Relaxed crystal structures

Sr2Cu2CoO2S2 (I4/mmm), relaxed in r2SCAN+rVV10:
{"group": "I4/mmm", "cell": {"a": 3.961, "c": 17.564}, "sites": [["Sr", "4e", 0, 0, 0.4077], ["Cu", "4d", 0, 0.5, 0.25], ["Co", "2a", 0, 0, 0], ["O", "4c", 0, 0.5, 0], ["S", "4e", 0, 0, 0.1724]]}

BaSr2Y2Cu2PtO10 (Cm), relaxed in r2SCAN+rVV10:
{"group": "Cm", "cell": {"a": 12.273, "b": 5.667, "c": 7.309, "beta": 105.58}, "sites": [["Ba", "2a", -0.0012, 0, -0.0003], ["Sr", "2a", 0.1496, 0, 0.5274], ["Sr", "2a", 0.2982, 0, 0.0533], ["Y", "2a", 0.4596, 0, 0.6545], ["Y", "2a", 0.8382, 0, 0.4003], ["Cu", "2a", 0.5635, 0, 0.3301], ["Cu", "2a", 0.7348, 0, 0.7244], ["Pt", "2a", 0.6479, 0, 0.0278], ["O", "2a", 0.4771, 0, 0.9827], ["O", "2a", 0.8148, 0, 0.0716], ["O", "4b", 0.1319, 0.2693, 0.8099], ["O", "4b", 0.1699, 0.2695, 0.2469], ["O", "4b", 0.3248, 0.2633, 0.6483], ["O", "4b", 0.4732, 0.2361, 0.4047]]}

YCu3Cr4O12 (Im-3), relaxed in r2SCAN+rVV10:
{"group": "Im-3", "cell": {"a": 7.224}, "sites": [["Y", "2a", 0, 0, 0], ["Cu", "6b", 0, 0.5, 0.5], ["Cr", "8c", 0.25, 0.25, 0.25], ["O", "24g", 0, 0.1727, 0.3043]]}

CuMnGaS3 (Cm), relaxed in r2SCAN+rVV10:
{"group": "Cm", "cell": {"a": 12.601, "b": 3.756, "c": 5.42, "beta": 115.43}, "sites": [["Cu", "2a", 0, 0, 0], ["Mn", "2a", 0.334, 0, 0.3292], ["Ga", "2a", 0.661, 0, 0.6419], ["S", "2a", 0.1593, 0, 0.8963], ["S", "2a", 0.5023, 0, 0.239], ["S", "2a", 0.8324, 0, 0.5964]]}

CuMnGaS3 (C2221), relaxed in r2SCAN+rVV10:
{"group": "C222_1", "cell": {"a": 5.348, "b": 16.169, "c": 5.324}, "sites": [["Mn", "4b", 0, 0.2513, 0.25], ["Cu", "4b", 0, 0.9183, 0.25], ["Ga", "4b", 0, 0.5795, 0.25], ["S", "4a", 0.7539, 0, 0], ["S", "8c", 0.25, 0.8394, -0.0046]]}
